Relaxed structures: Fm-3m NbN(100) on P4/nmm PrOI(001)

9 cells of NbN(100) on 5 of PrOI(001), with [01-1] along [120]; the film is strained by −1.8% and −1.8% in the plane and +0.9% along its normal. The learned potential PET-MAD placed the film on the substrate, for up to three pairs of terminations. DFT then relaxed up to 6 Å on each side of the interface, with the rest of the substrate held and the rest of the film rigid, and the same atoms of each slab alone.

The interface (20 I, 54 N, 54 Nb, 20 O and 20 Pr atoms), relaxed in r2SCAN+rVV10:
168
Lattice="4.1046 8.2093 0 -8.2093 4.1046 0 0 0 43.2" pbc="T T F"
I -6.155 4.103 6.538
I -2.05 4.103 6.538
I -6.155 8.208 6.538
I -2.05 8.208 6.538
I 2.054 8.208 6.538
Pr 0.004 2.047 8.476
Pr -4.101 6.152 8.476
Pr 0.004 6.152 8.476
Pr -4.101 10.256 8.476
Pr 0.004 10.256 8.476
O -2.05 2.049 9.683
O -8.205 4.103 9.684
O -4.1 4.103 9.684
O 0.004 4.103 9.684
O -6.154 6.154 9.683
O -2.05 6.154 9.683
O 2.055 6.154 9.683
O -4.1 8.208 9.684
O 0.004 8.208 9.684
O -2.05 10.258 9.683
Pr -6.157 4.105 10.901
Pr -2.052 4.105 10.901
Pr 2.052 4.105 10.901
Pr -2.052 8.209 10.901
Pr 2.052 8.209 10.901
I -4.105 2.052 12.78
I 0 2.052 12.78
I -4.105 6.157 12.78
I 0 6.157 12.78
I -4.105 10.262 12.78
I -6.157 4.105 15.901
I -2.052 4.105 15.901
I 2.052 4.105 15.901
I -2.052 8.209 15.901
I 2.052 8.209 15.901
Pr -4.105 2.052 17.78
Pr 0 2.052 17.78
Pr -4.105 6.157 17.78
Pr 0 6.157 17.78
Pr -4.105 10.262 17.78
O 0.001 0.002 18.964
O -2.048 2.052 18.964
O -4.104 4.107 18.966
O 0 4.101 18.968
O -6.158 6.157 18.969
O -2.054 6.157 18.96
O 2.051 6.156 18.966
O -4.105 8.21 18.962
O 0 8.207 18.96
O -2.052 10.263 18.961
Pr -6.158 4.104 20.147
Pr -2.052 4.105 20.146
Pr -6.156 8.209 20.149
Pr -2.053 8.209 20.142
Pr 2.053 8.21 20.145
I -4.08 2.046 22.01
I -0.038 6.134 22.028
I -4.107 6.196 22.046
I -4.105 10.279 22.028
I 0.018 2.025 22.073
N -1.877 0.953 25.236
N -5.973 6.425 25.247
N -1.865 7.796 25.226
N -4.617 2.328 25.325
N -7.34 3.682 25.269
N -0.504 3.702 25.272
N -3.236 5.039 25.285
N 0.879 6.422 25.307
N -4.616 9.157 25.292
Nb 0.177 1.641 25.593
Nb -2.545 2.997 25.617
Nb -5.307 4.384 25.619
Nb 1.558 4.355 25.615
Nb -1.182 5.756 25.608
Nb -3.914 7.094 25.604
Nb 2.923 7.128 25.612
Nb 0.182 8.48 25.621
Nb -2.564 9.824 25.617
Nb -1.876 0.946 27.548
Nb -5.975 6.427 27.55
Nb -1.871 7.795 27.546
Nb -4.604 2.33 27.586
Nb -7.333 3.677 27.565
Nb -0.503 3.696 27.564
Nb -3.24 5.044 27.571
Nb 0.868 6.411 27.577
Nb -4.614 9.172 27.573
N 0.183 1.632 27.766
N -2.549 2.998 27.772
N -5.293 4.377 27.771
N 1.55 4.366 27.765
N -1.194 5.743 27.77
N -3.919 7.111 27.771
N 2.917 7.114 27.77
N 0.182 8.473 27.779
N -2.552 9.84 27.774
N -1.88 0.951 29.782
N -5.97 6.429 29.793
N -1.864 7.795 29.769
N -4.613 2.352 29.897
N -0.506 3.721 29.858
N -3.238 5.019 29.871
N 0.881 6.392 29.884
N -4.627 9.189 29.874
N -3.224 11.865 29.857
Nb 0.174 1.63 30.151
Nb -2.514 2.955 30.175
Nb 1.564 4.313 30.179
Nb -5.323 4.433 30.177
Nb -1.215 5.797 30.17
Nb -3.905 7.11 30.155
Nb 2.914 7.176 30.173
Nb 0.176 8.469 30.161
Nb -2.545 9.782 30.172
Nb -1.874 0.944 32.266
N 0.178 1.627 32.267
Nb -4.61 2.313 32.266
N -2.559 2.995 32.267
Nb -7.347 3.681 32.266
Nb -0.506 3.681 32.266
N -5.295 4.364 32.267
N 1.546 4.364 32.267
Nb -3.242 5.049 32.266
N -1.19 5.732 32.267
Nb -5.978 6.417 32.266
Nb 0.863 6.417 32.266
N -3.927 7.1 32.267
N 2.914 7.1 32.267
Nb -1.874 7.785 32.266
N 0.178 8.468 32.267
Nb -4.61 9.154 32.266
N -2.558 9.836 32.267
N -1.868 0.948 34.438
N -4.604 2.316 34.438
N -7.341 3.684 34.438
N -0.5 3.684 34.438
N -3.236 5.053 34.438
N -5.973 6.421 34.438
N 0.869 6.421 34.438
N -1.868 7.789 34.438
N -4.604 9.157 34.438
Nb 0.183 1.633 34.646
Nb -2.553 3.001 34.646
Nb -5.289 4.37 34.646
Nb 1.552 4.37 34.646
Nb -1.185 5.738 34.646
Nb -3.921 7.106 34.646
Nb 2.92 7.106 34.646
Nb 0.184 8.474 34.646
Nb -2.553 9.842 34.646
Nb -1.869 0.944 36.576
Nb -4.606 2.313 36.576
Nb -7.342 3.681 36.576
Nb -0.501 3.681 36.576
Nb -3.238 5.049 36.576
Nb -5.974 6.417 36.576
Nb 0.867 6.417 36.576
Nb -1.869 7.785 36.576
Nb -4.606 9.154 36.576
N 0.184 1.628 36.87
N -2.553 2.997 36.87
N -5.289 4.365 36.87
N 1.552 4.365 36.87
N -1.185 5.733 36.87
N -3.921 7.101 36.87
N 2.92 7.101 36.87
N 0.184 8.47 36.87
N -2.553 9.838 36.87

The strained slab of Fm-3m NbN(100) alone (54 N and 54 Nb atoms), relaxed in r2SCAN+rVV10:
108
Lattice="4.1046 8.2093 0 -8.2093 4.1046 0 0 0 25.6" pbc="T T F"
N -0.436 3.609 6.919
N -3.171 4.972 6.918
N -5.906 6.343 6.899
N 0.934 6.34 6.918
N -1.801 7.712 6.899
N -4.54 9.082 6.918
N 2.303 9.08 6.899
N -0.436 10.45 6.918
N -3.171 11.813 6.917
Nb 0.25 1.553 7.27
Nb -2.485 2.916 7.269
Nb -5.225 4.296 7.269
Nb 1.62 4.284 7.269
Nb -1.12 5.664 7.269
Nb -3.855 7.026 7.271
Nb 2.985 7.032 7.268
Nb 0.25 8.394 7.27
Nb -2.484 9.757 7.268
Nb -0.437 3.612 9.224
Nb -3.169 4.966 9.223
Nb -5.906 6.343 9.21
Nb 0.935 6.335 9.223
Nb -1.801 7.711 9.21
Nb -4.542 9.085 9.223
Nb 2.303 9.08 9.21
Nb -0.437 10.453 9.223
Nb -3.17 11.808 9.223
N 0.252 1.554 9.425
N -2.486 2.918 9.423
N -5.226 4.293 9.423
N 1.618 4.286 9.423
N -1.121 5.661 9.423
N -3.852 7.027 9.425
N 2.983 7.029 9.423
N 0.252 8.395 9.425
N -2.486 9.759 9.422
N -0.443 3.629 11.512
N -3.164 4.95 11.511
N -5.906 6.344 11.458
N 0.94 6.319 11.511
N -1.801 7.712 11.458
N -4.547 9.102 11.511
N 2.304 9.08 11.457
N -0.443 10.47 11.511
N -3.164 11.792 11.511
Nb 0.252 1.553 11.808
Nb -2.474 2.882 11.82
Nb -5.238 4.331 11.82
Nb 1.632 4.251 11.82
Nb -1.133 5.699 11.82
Nb -3.853 7.027 11.808
Nb 2.971 7.067 11.82
Nb 0.252 8.395 11.808
Nb -2.473 9.724 11.82
N 0.254 1.534 13.915
N -2.482 2.902 13.915
Nb -0.429 3.588 13.914
N -5.219 4.271 13.915
N 1.623 4.271 13.915
Nb -3.166 4.956 13.914
N -1.114 5.639 13.915
Nb -5.902 6.324 13.914
Nb 0.939 6.324 13.914
N -3.85 7.007 13.915
N 2.991 7.007 13.915
Nb -1.797 7.693 13.914
N 0.254 8.375 13.915
Nb -4.534 9.061 13.914
Nb 2.307 9.061 13.914
N -2.482 9.743 13.915
Nb -0.429 10.429 13.914
Nb -3.166 11.797 13.914
N -0.423 3.591 16.086
N -3.16 4.96 16.086
N -5.896 6.328 16.086
N 0.945 6.328 16.086
N -1.791 7.696 16.086
N -4.528 9.064 16.086
N 2.313 9.064 16.086
N -0.423 10.432 16.086
N -3.159 11.801 16.086
Nb 0.26 1.54 16.293
Nb -2.477 2.909 16.293
Nb -5.213 4.277 16.293
Nb 1.628 4.277 16.293
Nb -1.108 5.645 16.293
Nb -3.845 7.013 16.293
Nb 2.996 7.013 16.293
Nb 0.26 8.381 16.293
Nb -2.477 9.75 16.293
Nb -0.425 3.588 18.223
Nb -3.161 4.956 18.223
Nb -5.898 6.324 18.223
Nb 0.944 6.324 18.223
Nb -1.793 7.692 18.223
Nb -4.529 9.061 18.223
Nb 2.312 9.061 18.223
Nb -0.425 10.429 18.223
Nb -3.161 11.797 18.223
N 0.26 1.536 18.517
N -2.476 2.904 18.517
N -5.213 4.272 18.517
N 1.628 4.272 18.517
N -1.108 5.64 18.517
N -3.845 7.008 18.517
N 2.997 7.008 18.517
N 0.26 8.377 18.517
N -2.476 9.745 18.517
